Relaxed surfaces of Pd2Al (Fm-3m)

Miller indices refer to the conventional cell with roughly a = 5.7 Å. A slab's termination, or an adsorbate's site, needn't be the most stable one. Unless it was free, the lattice is the bulk crystal's, which may come from another functional.

A (111) slab (5 Al and 10 Pd atoms), relaxed in PBEsol:
15
Lattice="4.0631 0 0 -2.0315 3.5187 0 0 0 29.2086" pbc="T T F"
Pd 2.032 1.173 7.265
Al 0 0 7.957
Pd 0 2.346 8.825
Pd 0 0 10.485
Al 0 2.346 11.3
Pd 2.032 1.173 12.123
Pd 0 2.346 13.781
Al 2.032 1.173 14.604
Pd 0 0 15.428
Pd 2.032 1.173 17.086
Al 0 0 17.909
Pd 0 2.346 18.723
Pd 0 0 20.383
Al 0 2.346 21.252
Pd 2.032 1.173 21.944

A (210) slab (10 Al and 20 Pd atoms), relaxed in PBEsol:
30
Lattice="5.746 0 0 -2.873 6.4243 0 0 0 27.1285" pbc="T T F"
Al 0.002 4.064 7.905
Pd 1.394 2.13 8.421
Pd 4.355 2.13 8.42
Pd 0.001 6.385 8.574
Al 0.002 0.094 8.9
Pd -1.514 4.547 9.795
Pd 1.517 4.547 9.795
Al 2.876 2.535 10.351
Pd 1.415 0.648 10.972
Pd 4.334 0.649 10.973
Al 0.001 5.163 11.658
Pd -1.438 3.214 12.286
Pd 1.44 3.214 12.284
Al 0.001 1.297 12.915
Pd -1.451 5.783 13.564
Pd 1.451 5.781 13.565
Al 2.872 3.842 14.214
Pd 1.433 1.926 14.844
Pd 4.311 1.925 14.842
Al -0.001 6.401 15.471
Pd -1.461 4.491 16.156
Pd 1.458 4.491 16.157
Al -0.003 2.605 16.778
Pd 1.356 0.593 17.333
Pd 4.387 0.593 17.334
Al 2.871 5.045 18.229
Pd -0.001 5.179 18.555
Pd 1.479 3.009 18.708
Pd 4.264 3.009 18.708
Al 2.871 1.075 19.223

A (110) slab (8 Al and 16 Pd atoms), relaxed in PBEsol:
24
Lattice="4.0631 0 0 0 5.746 0 0 0 28.5007" pbc="T T F"
Al 0 0 7.129
Pd 2.032 1.442 7.184
Pd 2.032 4.304 7.184
Pd 0 1.446 9.171
Al 2.032 2.873 9.182
Pd 0 4.3 9.171
Al 0 0 11.189
Pd 2.032 1.433 11.209
Pd 2.032 4.313 11.209
Pd 0 1.433 13.231
Al 2.032 2.873 13.236
Pd 0 4.313 13.231
Al 0 0 15.265
Pd 2.032 1.44 15.27
Pd 2.032 4.306 15.27
Pd 0 1.44 17.292
Al 2.032 2.873 17.312
Pd 0 4.306 17.292
Al 0 0 19.319
Pd 2.032 1.427 19.33
Pd 2.032 4.319 19.33
Pd 0 1.431 21.316
Pd 0 4.315 21.316
Al 2.032 2.873 21.371

A (331) slab (10 Al and 20 Pd atoms), relaxed in PBEsol:
30
Lattice="4.0631 0 0 2.0315 8.8552 0 0 0 26.8032" pbc="T T F"
Pd 2.033 1.263 7.301
Al 2.033 8.772 7.516
Pd 4.065 7.359 7.879
Pd 4.064 4.66 8.497
Al 2.032 3.267 8.725
Pd 4.064 1.874 9.13
Pd 2.032 7.877 9.817
Al 4.064 6.484 10.158
Pd 2.033 5.094 10.437
Pd 2.032 2.313 11.088
Al 4.064 0.921 11.418
Pd 4.064 8.385 11.765
Pd 4.063 5.578 12.447
Al 2.032 4.172 12.732
Pd 4.064 2.783 13.064
Pd 4.062 0.014 13.74
Al 4.062 7.48 14.071
Pd 2.032 6.074 14.357
Pd 2.03 3.267 15.038
Al 4.062 1.876 15.385
Pd 2.031 0.483 15.715
Pd 4.062 6.557 16.367
Al 2.031 5.168 16.646
Pd 4.062 3.775 16.986
Pd 4.062 0.922 17.673
Al 4.063 8.385 18.078
Pd 2.031 6.991 18.307
Pd 2.03 4.293 18.924
Al 4.062 2.879 19.287
Pd 2.03 1.533 19.502
